Relaxed structures: F-43m GaN(110) on Pnnm In4Te3(100)

5 cells of GaN(110) on 1 of In4Te3(100), with [001] along [001]; the film is strained by −0.8% and −1.0% in the plane and +0.7% along its normal. The learned potential PET-MAD placed the film on the substrate, for up to three pairs of terminations. DFT then relaxed up to 6 Å on each side of the interface, with the rest of the substrate held and the rest of the film rigid, and the same atoms of each slab alone.

The interface (60 Ga, 32 In, 60 N and 24 Te atoms), relaxed in r2SCAN+rVV10:
176
Lattice="4.45 0 0 0 15.7779 0 0 0 57.6" pbc="T T F"
Te 0.011 1.457 7.123
Te 4.395 6.567 7.526
Te 0.019 11.995 7.568
In 2.206 2.698 8.331
In 2.164 8.26 8.294
In 2.762 14.669 8.328
In 2.252 10.992 9.045
In 2.682 5.177 9.586
In 2.378 1.448 11.098
Te 0.124 3.666 11.366
Te 0.016 14.301 11.378
In 2.187 7.253 11.466
Te 4.439 9.05 11.537
In 2.235 12.361 11.524
In 0 4.5 14.005
Te 2.225 1.207 14.087
In 0 15.196 14.124
Te 2.225 6.371 14.201
Te 2.225 11.444 14.244
In 0 9.024 14.66
In 0 12.879 15.676
In 0 2.899 16.32
In 0 6.754 17.336
Te 2.225 4.334 17.751
Te 2.225 9.407 17.795
In 0 0.582 17.872
Te 2.225 14.571 17.909
In 0 11.277 17.99
In 2.225 3.388 20.422
Te 0 6.682 20.504
In 2.225 8.471 20.541
Te 0 1.518 20.618
Te 0 12.223 20.662
In 2.225 14.643 21.077
In 2.225 10.788 22.093
In 2.225 4.99 22.737
In 2.225 1.135 23.753
Te 0 3.555 24.168
Te 0 14.259 24.212
In 2.225 7.307 24.289
Te 0 9.096 24.326
In 2.225 12.389 24.407
In 0.019 4.556 26.808
Te 2.228 1.176 26.907
Te 2.23 6.4 27.028
In 0.001 15.176 26.958
Te 2.242 11.414 27.077
In 0.023 8.935 27.436
In 0.017 12.834 28.506
In 4.192 3.154 29.18
Te 2.264 9.201 30.364
In 0.16 6.816 30.489
Te 2.219 14.784 30.474
In 0.112 0.849 30.655
Te 2.021 4.126 30.836
In 0.147 11.079 30.759
N 4.102 1.019 32.828
N 4.152 7.291 32.813
Ga 3.114 8.889 32.867
N 4.144 10.539 32.883
Ga 3.099 15.146 32.945
Ga 3.135 2.676 32.974
N 4.244 4.167 33.032
N 4.205 13.619 32.964
Ga 3.176 5.669 33.054
Ga 3.207 12.127 33.248
Ga 0.819 1.026 34.422
Ga 0.823 7.312 34.42
N 1.949 8.898 34.426
N 1.956 2.572 34.508
Ga 0.866 4.161 34.548
N 1.951 5.764 34.526
Ga 0.841 10.463 34.477
Ga 0.827 13.666 34.526
N 1.935 15.227 34.49
N 1.907 12.054 34.581
N 4.189 1.011 36.065
Ga 3.069 2.587 36.102
N 4.181 4.169 36.142
Ga 3.074 5.75 36.116
N 4.19 7.335 36.062
Ga 3.049 8.888 36.066
N 4.172 10.47 36.077
N 4.165 13.642 36.13
Ga 3.052 15.23 36.094
Ga 3.067 12.058 36.166
Ga 0.828 1.017 37.679
N 1.956 2.587 37.694
Ga 0.841 4.168 37.709
N 1.954 5.755 37.697
Ga 0.829 7.325 37.679
N 1.957 8.902 37.674
Ga 0.826 10.467 37.688
N 1.936 12.052 37.712
Ga 0.833 13.648 37.706
N 1.953 15.219 37.692
N 4.179 1.014 39.288
Ga 3.058 2.592 39.288
N 4.179 4.17 39.288
Ga 3.058 5.747 39.288
N 4.179 7.325 39.288
Ga 3.058 8.903 39.288
N 4.179 10.481 39.288
Ga 3.058 12.058 39.288
N 4.179 13.636 39.288
Ga 3.058 15.214 39.288
Ga 0.833 1.014 40.888
N 1.954 2.592 40.888
Ga 0.833 4.169 40.888
N 1.954 5.747 40.888
Ga 0.833 7.325 40.888
N 1.954 8.903 40.888
Ga 0.833 10.48 40.888
N 1.954 12.059 40.888
Ga 0.833 13.636 40.888
N 1.954 15.214 40.888
N 4.179 1.014 42.488
Ga 3.058 2.592 42.488
N 4.179 4.17 42.488
Ga 3.058 5.747 42.488
N 4.179 7.325 42.488
Ga 3.058 8.903 42.488
N 4.179 10.481 42.488
Ga 3.058 12.058 42.488
N 4.179 13.636 42.488
Ga 3.058 15.214 42.488
Ga 0.833 1.014 44.089
N 1.954 2.592 44.088
Ga 0.833 4.169 44.089
N 1.954 5.747 44.088
Ga 0.833 7.325 44.089
N 1.954 8.903 44.088
Ga 0.833 10.48 44.089
N 1.954 12.059 44.088
Ga 0.833 13.636 44.089
N 1.954 15.214 44.088
N 4.179 1.014 45.688
Ga 3.058 2.592 45.689
N 4.179 4.17 45.688
Ga 3.058 5.747 45.689
N 4.179 7.325 45.688
Ga 3.058 8.903 45.689
N 4.179 10.481 45.688
Ga 3.058 12.058 45.689
N 4.179 13.636 45.688
Ga 3.058 15.214 45.689
Ga 0.842 1.014 47.264
N 1.962 2.591 47.29
Ga 0.842 4.17 47.264
N 1.962 5.747 47.29
Ga 0.842 7.325 47.264
N 1.962 8.903 47.29
Ga 0.842 10.481 47.264
N 1.962 12.058 47.29
Ga 0.842 13.636 47.264
N 1.962 15.214 47.29
N 4.17 1.013 48.881
Ga 3.071 2.591 48.923
N 4.17 4.169 48.881
Ga 3.071 5.747 48.923
N 4.17 7.324 48.881
Ga 3.071 8.902 48.923
N 4.17 10.48 48.881
Ga 3.071 12.058 48.923
N 4.17 13.635 48.881
Ga 3.071 15.214 48.923
Ga 1.047 1.012 50.268
Ga 1.047 4.168 50.268
Ga 1.047 7.323 50.268
Ga 1.047 10.479 50.268
Ga 1.047 13.635 50.268
N 1.952 2.59 50.501
N 1.952 5.745 50.501
N 1.952 8.901 50.501
N 1.952 12.057 50.501
N 1.952 15.212 50.501

The strained slab of F-43m GaN(110) alone (60 Ga and 60 N atoms), relaxed in r2SCAN+rVV10:
120
Lattice="4.45 0 0 0 15.7779 0 0 0 30.72" pbc="T T F"
N 4.178 1.013 6.545
N 4.178 4.169 6.545
N 4.178 7.324 6.545
N 4.178 10.48 6.545
N 4.178 13.636 6.545
Ga 3.269 2.591 6.774
Ga 3.269 5.747 6.774
Ga 3.269 8.902 6.774
Ga 3.269 12.058 6.774
Ga 3.269 15.213 6.774
Ga 0.842 1.013 8.128
Ga 0.842 4.169 8.128
Ga 0.842 7.324 8.128
Ga 0.842 10.48 8.128
Ga 0.842 13.636 8.128
N 1.942 2.591 8.167
N 1.942 5.747 8.167
N 1.942 8.902 8.167
N 1.942 12.058 8.167
N 1.942 15.213 8.167
N 4.183 1.014 9.764
Ga 3.062 2.591 9.783
N 4.183 4.169 9.764
Ga 3.062 5.747 9.783
N 4.183 7.325 9.764
Ga 3.062 8.902 9.783
N 4.183 10.48 9.764
Ga 3.062 12.058 9.783
N 4.183 13.636 9.764
Ga 3.062 15.214 9.783
Ga 0.83 1.014 11.358
N 1.95 2.592 11.365
Ga 0.83 4.169 11.358
N 1.95 5.747 11.365
Ga 0.83 7.325 11.358
N 1.95 8.903 11.365
Ga 0.83 10.48 11.358
N 1.95 12.058 11.365
Ga 0.83 13.636 11.358
N 1.95 15.214 11.365
N 4.178 1.014 12.957
Ga 3.057 2.592 12.957
N 4.178 4.17 12.957
Ga 3.057 5.747 12.957
N 4.178 7.325 12.957
Ga 3.057 8.903 12.957
N 4.178 10.481 12.957
Ga 3.057 12.058 12.957
N 4.178 13.636 12.957
Ga 3.057 15.214 12.957
Ga 0.832 1.014 14.557
N 1.953 2.592 14.557
Ga 0.832 4.169 14.557
N 1.953 5.747 14.557
Ga 0.832 7.325 14.557
N 1.953 8.903 14.557
Ga 0.832 10.48 14.557
N 1.953 12.059 14.557
Ga 0.832 13.636 14.557
N 1.953 15.214 14.557
N 4.178 1.014 16.157
Ga 3.057 2.592 16.157
N 4.178 4.17 16.157
Ga 3.057 5.747 16.157
N 4.178 7.325 16.157
Ga 3.057 8.903 16.157
N 4.178 10.481 16.157
Ga 3.057 12.058 16.157
N 4.178 13.636 16.157
Ga 3.057 15.214 16.157
Ga 0.832 1.014 17.757
N 1.953 2.592 17.757
Ga 0.832 4.169 17.757
N 1.953 5.747 17.757
Ga 0.832 7.325 17.757
N 1.953 8.903 17.757
Ga 0.832 10.48 17.757
N 1.953 12.059 17.757
Ga 0.832 13.636 17.757
N 1.953 15.214 17.757
N 4.178 1.014 19.357
Ga 3.057 2.592 19.358
N 4.178 4.17 19.357
Ga 3.057 5.747 19.358
N 4.178 7.325 19.357
Ga 3.057 8.903 19.358
N 4.178 10.481 19.357
Ga 3.057 12.058 19.358
N 4.178 13.636 19.357
Ga 3.057 15.214 19.358
Ga 0.841 1.014 20.933
Ga 0.841 4.17 20.933
Ga 0.841 7.325 20.933
Ga 0.841 10.481 20.933
Ga 0.841 13.636 20.933
N 1.962 2.591 20.959
N 1.962 5.747 20.959
N 1.962 8.903 20.959
N 1.962 12.058 20.959
N 1.962 15.214 20.959
N 4.17 1.013 22.55
N 4.17 4.169 22.55
N 4.17 7.324 22.55
N 4.17 10.48 22.55
N 4.17 13.635 22.55
Ga 3.07 2.591 22.591
Ga 3.07 5.747 22.591
Ga 3.07 8.902 22.591
Ga 3.07 12.058 22.591
Ga 3.07 15.214 22.591
Ga 1.046 1.012 23.937
Ga 1.046 4.168 23.937
Ga 1.046 7.323 23.937
Ga 1.046 10.479 23.937
Ga 1.046 13.635 23.937
N 1.951 2.59 24.17
N 1.951 5.745 24.17
N 1.951 8.901 24.17
N 1.951 12.057 24.17
N 1.951 15.212 24.17

The interface (60 Ga, 32 In, 60 N and 24 Te atoms), relaxed in r2SCAN+rVV10:
176
Lattice="4.45 0 0 0 15.7779 0 0 0 57.6" pbc="T T F"
In 0.001 3.001 6.743
In 0.008 6.773 8.152
In 4.436 0.456 8.493
Te 2.225 4.327 8.526
Te 2.228 9.935 8.518
Te 2.208 14.164 8.618
In 0.001 11.837 9.055
In 2.216 3.445 11.212
In 2.219 8.676 11.151
Te 4.443 1.554 11.347
Te 4.447 6.878 11.259
Te 4.447 12.405 11.817
In 2.223 14.876 11.788
In 2.225 10.788 12.94
In 2.225 4.99 13.583
In 2.225 1.135 14.599
Te 0 3.555 15.015
In 2.225 7.307 15.135
Te 0 14.259 15.059
Te 0 9.096 15.172
In 2.225 12.389 15.254
In 0 4.5 17.686
Te 2.225 1.207 17.768
In 0 15.196 17.805
Te 2.225 6.371 17.881
Te 2.225 11.444 17.925
In 0 9.024 18.341
In 0 12.879 19.357
In 0 2.899 20
In 0 6.754 21.017
Te 2.225 4.334 21.432
Te 2.225 9.407 21.476
In 0 0.582 21.552
Te 2.225 14.571 21.59
In 0 11.277 21.671
In 2.225 3.388 24.103
Te 0 6.682 24.185
In 2.225 8.471 24.222
Te 0 1.518 24.299
Te 0 12.223 24.342
In 2.225 14.643 24.758
In 2.225 10.788 25.774
In 2.225 4.99 26.418
In 2.194 1.18 27.289
Te 4.401 3.574 27.824
Te 0.033 14.39 27.756
In 2.274 12.586 27.979
In 2.117 7.195 28.142
Te 4.34 8.827 28.895
Te 1.949 1.869 30.648
Te 2.138 11.357 30.587
In 4.294 3.984 30.819
Te 2.023 5.767 30.77
In 4.148 0.023 30.941
In 1.017 13.585 31.728
In 0.766 8.716 31.752
N 3.921 3.749 33.092
N 3.913 0.507 33.242
Ga 2.909 2.112 33.256
Ga 2.965 5.418 33.299
N 3.997 6.99 33.268
N 4.016 9.944 33.271
Ga 3.054 11.558 33.265
N 4.033 13.168 33.335
Ga 2.825 14.695 33.343
Ga 2.803 8.46 33.371
Ga 0.624 3.736 34.722
Ga 0.612 0.543 34.798
N 1.72 2.148 34.773
N 1.74 5.314 34.791
N 1.804 11.589 34.8
Ga 0.616 6.905 34.854
Ga 0.65 10.027 34.871
Ga 0.673 13.165 34.914
N 1.739 14.763 34.937
N 1.736 8.456 34.968
N 3.979 0.583 36.431
Ga 2.844 2.149 36.402
N 3.979 3.723 36.365
Ga 2.846 5.294 36.423
Ga 2.871 11.604 36.449
N 3.973 6.861 36.465
Ga 2.88 8.452 36.499
N 3.99 10.039 36.467
N 3.983 13.182 36.476
Ga 2.877 14.776 36.484
Ga 0.633 0.578 38.031
N 1.757 2.154 38.016
Ga 0.617 3.72 38.006
N 1.753 5.287 38.026
Ga 0.637 6.868 38.045
N 1.759 11.612 38.037
N 1.749 8.451 38.065
Ga 0.643 10.035 38.053
Ga 0.643 13.19 38.057
N 1.75 14.774 38.057
N 3.981 0.567 39.634
Ga 2.86 2.145 39.634
N 3.981 3.723 39.634
Ga 2.86 5.3 39.634
N 3.981 6.878 39.634
Ga 2.86 8.456 39.634
N 3.981 10.034 39.634
Ga 2.86 11.611 39.634
N 3.981 13.189 39.634
Ga 2.86 14.767 39.634
Ga 0.635 0.567 41.234
N 1.756 2.145 41.234
Ga 0.635 3.723 41.234
N 1.756 5.301 41.234
Ga 0.635 6.878 41.234
N 1.756 8.456 41.234
Ga 0.635 10.034 41.234
N 1.756 11.612 41.234
Ga 0.635 13.189 41.234
N 1.756 14.767 41.234
N 3.981 0.567 42.834
Ga 2.86 2.145 42.834
N 3.981 3.723 42.834
Ga 2.86 5.3 42.834
N 3.981 6.878 42.834
Ga 2.86 8.456 42.834
N 3.981 10.034 42.834
Ga 2.86 11.611 42.834
N 3.981 13.189 42.834
Ga 2.86 14.767 42.834
Ga 0.635 0.567 44.434
N 1.756 2.145 44.434
Ga 0.635 3.723 44.434
N 1.756 5.301 44.434
Ga 0.635 6.878 44.434
N 1.756 8.456 44.434
Ga 0.635 10.034 44.434
N 1.756 11.612 44.434
Ga 0.635 13.189 44.434
N 1.756 14.767 44.434
N 3.981 0.567 46.034
Ga 2.86 2.145 46.034
N 3.981 3.723 46.034
Ga 2.86 5.3 46.034
N 3.981 6.878 46.034
Ga 2.86 8.456 46.034
N 3.981 10.034 46.034
Ga 2.86 11.611 46.034
N 3.981 13.189 46.034
Ga 2.86 14.767 46.034
Ga 0.644 0.567 47.61
N 1.765 2.144 47.636
Ga 0.644 3.723 47.61
N 1.765 5.3 47.636
Ga 0.644 6.878 47.61
N 1.765 8.456 47.636
Ga 0.644 10.034 47.61
N 1.765 11.611 47.636
Ga 0.644 13.189 47.61
N 1.765 14.767 47.636
N 3.973 0.566 49.227
N 3.973 3.722 49.227
N 3.973 6.877 49.227
N 3.973 10.033 49.227
N 3.973 13.188 49.227
Ga 2.873 2.144 49.269
Ga 2.873 5.3 49.269
Ga 2.873 8.456 49.269
Ga 2.873 11.611 49.269
Ga 2.873 14.767 49.269
Ga 0.849 0.565 50.614
Ga 0.849 3.721 50.614
Ga 0.849 6.877 50.614
Ga 0.849 10.032 50.614
Ga 0.849 13.188 50.614
N 1.754 2.143 50.847
N 1.754 5.299 50.847
N 1.754 8.454 50.847
N 1.754 11.61 50.847
N 1.754 14.765 50.847
